Relaxed structures: I4/mmm Dy2O2Te(103) on Fm-3m PbS(110)

3 cells of Dy2O2Te(103) on 4 of PbS(110), with [33-1] along [1-1-1]; the film is strained by +1.7% and −1.2% in the plane and +0.4% along its normal. The learned potential PET-MAD placed the film on the substrate, for up to three pairs of terminations. DFT then relaxed up to 6 Å on each side of the interface, with the rest of the substrate held and the rest of the film rigid, and the same atoms of each slab alone.

The interface (48 Dy, 48 O, 44 Pb, 44 S and 24 Te atoms), relaxed in r2SCAN+rVV10:
208
Lattice="8.4066 5.9444 0 -8.4066 5.9444 0 0 0 57.6" pbc="T T F"
Pb 0.002 0.223 6.626
Pb -4.202 6.167 6.626
Pb 0.002 6.167 6.626
Pb 4.205 6.167 6.626
S -0.003 2.885 6.701
S -4.206 8.829 6.701
S -0.003 8.829 6.701
S 4.201 8.829 6.701
Pb -2.104 3.016 8.544
Pb 2.099 3.016 8.544
S -6.305 5.978 8.476
S -2.101 5.978 8.476
S 2.102 5.978 8.476
S 6.305 5.978 8.476
Pb -2.104 8.96 8.544
Pb 2.099 8.96 8.544
Pb -0.002 0.081 10.846
Pb -4.205 6.025 10.846
Pb -0.002 6.025 10.846
Pb 4.202 6.025 10.846
S 0.002 2.871 10.874
S -4.201 8.815 10.874
S 0.002 8.815 10.874
S 4.206 8.815 10.874
Pb -2.102 2.972 12.869
Pb 2.102 2.972 12.869
S -6.305 5.944 12.869
S -2.102 5.944 12.869
S 2.102 5.944 12.869
S 6.305 5.944 12.869
Pb -2.102 8.917 12.869
Pb 2.102 8.917 12.869
Pb 0 0 14.971
S -4.203 2.972 14.971
S 0 2.972 14.971
S 4.203 2.972 14.971
Pb -4.203 5.944 14.971
Pb 0 5.944 14.971
Pb 4.203 5.944 14.971
S 0 8.917 14.971
Pb -2.102 2.972 17.073
Pb 2.102 2.972 17.073
S -6.305 5.944 17.073
S -2.102 5.944 17.073
S 2.102 5.944 17.073
S 6.305 5.944 17.073
Pb -2.102 8.917 17.073
Pb 2.102 8.917 17.073
Pb 0 0 19.174
S -4.203 2.972 19.174
S 0 2.972 19.174
S 4.203 2.972 19.174
Pb -4.203 5.944 19.174
Pb 0 5.944 19.174
Pb 4.203 5.944 19.174
S 0 8.917 19.174
Pb -2.102 2.972 21.276
Pb 2.102 2.972 21.276
S -6.305 5.944 21.276
S -2.102 5.944 21.276
S 2.102 5.944 21.276
S 6.305 5.944 21.276
Pb -2.102 8.917 21.276
Pb 2.102 8.917 21.276
Pb -0.033 0.054 23.308
S 0.01 2.897 23.328
Pb -4.212 5.975 23.296
Pb -0.005 6.02 23.279
Pb 4.232 6.004 23.325
S -4.225 8.844 23.305
S 0.034 8.82 23.325
S 4.163 8.847 23.301
Pb 2.118 3.032 25.476
S -2.321 5.945 25.513
S 2.261 5.949 25.51
Pb -2.209 2.968 25.569
S 6.428 5.955 25.574
Pb -2.031 8.928 25.609
S -6.372 5.977 25.667
Pb 2.07 8.883 25.765
S -0.061 2.974 27.413
Pb 4.193 5.944 27.379
Pb -4.296 6.139 27.353
Pb -0.051 5.873 27.477
S -0.07 8.607 27.537
S -4.17 8.876 27.496
Pb 0.026 0.324 27.633
S 4.256 8.78 27.638
O -1.63 5.662 29.502
O -1.685 1.516 29.743
O -1.738 9.71 29.848
Te 1.95 5.684 30.041
Dy -0.894 3.527 30.154
Dy 4.558 3.634 30.347
Dy -0.913 7.77 30.285
Te 1.88 1.581 30.421
Dy 4.594 7.65 30.377
Dy -3.706 5.598 30.471
Te 1.853 9.672 30.543
Dy 7.417 5.597 30.69
O -2.995 7.61 31.047
O -2.919 3.631 31.058
O 5.26 5.64 31.123
O 4.054 3.633 32.523
O 4.088 7.631 32.547
O -4.23 5.619 32.589
Te -0.702 5.619 33.053
Dy 1.942 3.618 33.185
Dy -6.389 5.615 33.185
Dy 1.961 7.652 33.179
Te -0.792 1.659 33.251
Dy -3.504 3.618 33.273
Dy 4.809 5.623 33.277
Dy -3.529 7.64 33.251
Te -0.833 9.562 33.285
O 2.704 5.626 33.891
O -5.643 7.61 33.934
O 2.785 9.59 33.959
O 1.436 3.646 35.354
O -6.971 5.627 35.354
O 1.436 7.609 35.354
Dy -0.679 3.646 36.035
Dy 7.728 5.628 36.035
Dy -0.679 7.609 36.035
Dy 2.213 1.664 36.079
Te 4.968 3.644 36.057
Te -3.438 5.625 36.057
Dy 2.213 5.627 36.079
Te 4.968 7.607 36.057
Dy 2.213 9.59 36.079
O 0.098 1.665 36.76
O 0.098 5.628 36.76
O 0.098 9.591 36.76
O -1.209 3.646 38.199
O 7.197 5.627 38.199
O -1.21 7.609 38.199
Dy -0.432 1.664 38.923
Dy -3.324 3.646 38.88
Te 2.323 3.644 38.901
Te -6.084 5.625 38.901
Dy -0.432 5.627 38.923
Dy 5.082 5.628 38.88
Dy -3.324 7.609 38.88
Te 2.323 7.607 38.901
Dy -0.432 9.59 38.923
O -2.548 5.628 39.605
O 5.859 7.609 39.605
O -2.548 9.591 39.605
O -3.855 3.646 41.044
O 4.552 5.627 41.044
O -3.855 7.609 41.044
Te -0.323 3.644 41.746
Dy 2.437 5.628 41.724
Dy -5.97 7.609 41.724
Te -0.323 7.607 41.746
Dy 2.437 9.591 41.724
Te -0.323 11.57 41.746
Dy -3.078 5.627 41.768
Dy 5.329 7.609 41.768
Dy -3.078 9.59 41.768
O 3.213 3.647 42.449
O -5.193 5.628 42.449
O 3.213 7.609 42.449
O 1.906 1.664 43.888
O 1.906 5.627 43.888
O 1.906 9.59 43.888
Dy -0.209 1.665 44.569
Te -2.968 3.644 44.591
Dy 2.683 3.646 44.613
Dy -5.723 5.627 44.613
Dy -0.209 5.628 44.569
Te 5.438 5.625 44.591
Te -2.968 7.607 44.591
Dy 2.683 7.609 44.613
Dy -0.209 9.591 44.569
O 0.568 3.647 45.294
O -7.839 5.628 45.294
O 0.568 7.61 45.294
O -0.743 1.666 46.714
O -0.743 5.628 46.714
O -0.743 9.591 46.714
Dy -2.864 5.63 47.331
Dy 5.543 7.611 47.331
Dy -2.864 9.593 47.331
Dy 0.043 3.648 47.481
Te 2.769 5.625 47.463
Te -5.638 7.606 47.463
Dy 0.044 7.611 47.481
Te 2.769 9.588 47.463
Dy 0.043 11.574 47.481
O -2.113 3.648 48.052
O 6.294 5.63 48.052
O -2.113 7.611 48.052
O 5.037 3.649 49.531
O -3.37 5.63 49.531
O 5.037 7.612 49.531
Dy -2.564 3.649 50.174
Dy 5.842 5.63 50.174
Dy -2.564 7.612 50.174
Te 0.112 1.682 50.311
Dy 2.977 3.651 50.265
Dy -5.43 5.632 50.265
Te 0.112 5.644 50.311
Dy 2.977 7.614 50.265
Te 0.112 9.607 50.311
O -4.65 3.649 50.953
O 3.756 5.63 50.953
O -4.65 7.612 50.953

The strained slab of I4/mmm Dy2O2Te(103) alone (48 Dy, 48 O and 24 Te atoms), relaxed in r2SCAN+rVV10:
120
Lattice="8.4066 5.9444 0 -8.4066 5.9444 0 0 0 34.56" pbc="T T F"
O -1.762 1.656 6.669
O -1.762 5.619 6.669
O -1.762 9.582 6.669
Te 1.91 1.658 7.292
Te 1.911 5.621 7.292
Te 1.909 9.584 7.294
Dy -0.99 3.638 7.352
Dy 4.555 3.638 7.434
Dy -3.852 5.62 7.434
Dy 7.417 5.62 7.352
Dy -0.99 7.602 7.352
Dy 4.555 7.6 7.434
O -3.046 3.638 8.082
O 5.361 5.619 8.083
O -3.046 7.601 8.082
O 4.117 3.638 9.559
O -4.289 5.619 9.559
O 4.117 7.6 9.559
Te -0.776 1.652 10.144
Dy 1.963 3.637 10.125
Dy -6.443 5.619 10.125
Te -0.776 5.614 10.143
Dy 1.963 7.6 10.125
Te -0.777 9.578 10.144
Dy -3.543 3.637 10.273
Dy 4.863 5.619 10.273
Dy -3.543 7.6 10.273
O 2.743 5.619 10.891
O -5.663 7.6 10.891
O 2.743 9.582 10.891
O 1.434 3.637 12.312
O -6.972 5.619 12.312
O 1.434 7.6 12.312
Dy 2.212 1.656 13.036
Dy -0.681 3.638 12.993
Te 4.966 3.635 13.014
Te -3.44 5.617 13.014
Dy 2.211 5.619 13.036
Dy 7.726 5.619 12.993
Dy -0.681 7.601 12.993
Te 4.966 7.598 13.014
Dy 2.212 9.582 13.036
O 0.096 1.657 13.718
O 0.096 5.619 13.718
O 0.096 9.582 13.718
O -1.211 3.637 15.156
O 7.195 5.619 15.156
O -1.211 7.6 15.156
Dy -3.326 3.638 15.837
Dy 5.08 5.619 15.837
Dy -3.326 7.601 15.837
Dy -0.434 1.656 15.881
Te 2.321 3.635 15.859
Te -6.086 5.617 15.859
Dy -0.434 5.619 15.881
Te 2.321 7.598 15.859
Dy -0.434 9.582 15.881
O -2.55 5.619 16.562
O 5.857 7.601 16.562
O -2.55 9.582 16.562
O -3.857 3.637 18.001
O 4.55 5.619 18.001
O -3.857 7.6 18.001
Te -0.325 3.635 18.704
Dy -3.08 5.619 18.726
Dy 2.435 5.619 18.682
Dy -5.972 7.601 18.682
Te -0.325 7.598 18.704
Dy 5.327 7.6 18.726
Dy -3.079 9.582 18.726
Dy 2.435 9.582 18.682
Te -0.325 11.561 18.704
O 3.211 3.638 19.407
O -5.195 5.619 19.407
O 3.211 7.601 19.407
O 1.904 1.656 20.846
O 1.904 5.619 20.846
O 1.904 9.582 20.846
Dy -0.21 1.656 21.527
Te -2.97 3.635 21.548
Dy -0.21 5.619 21.527
Te 5.436 5.617 21.548
Te -2.97 7.598 21.548
Dy -0.211 9.582 21.527
Dy 2.682 3.637 21.57
Dy -5.725 5.619 21.57
Dy 2.682 7.6 21.57
O 0.566 3.638 22.251
O -7.841 5.619 22.251
O 0.566 7.601 22.251
O -0.745 1.657 23.671
O -0.745 5.62 23.671
O -0.745 9.583 23.671
Dy -2.866 5.621 24.288
Dy 5.541 7.602 24.288
Dy -2.866 9.584 24.288
Dy 0.042 3.639 24.439
Te 2.767 5.616 24.421
Te -5.64 7.597 24.421
Dy 0.042 7.602 24.439
Te 2.767 9.579 24.421
Dy 0.042 11.565 24.439
O -2.115 3.64 25.009
O 6.292 5.621 25.009
O -2.115 7.603 25.009
O 5.035 3.64 26.488
O -3.371 5.622 26.488
O 5.035 7.603 26.488
Dy -2.566 3.64 27.131
Dy 5.84 5.622 27.131
Dy -2.566 7.603 27.131
Dy 2.975 3.642 27.223
Dy -5.432 5.623 27.223
Dy 2.975 7.605 27.223
Te 0.11 1.673 27.269
Te 0.11 5.636 27.269
Te 0.11 9.599 27.269
O -4.652 3.64 27.911
O 3.755 5.622 27.911
O -4.652 7.603 27.911
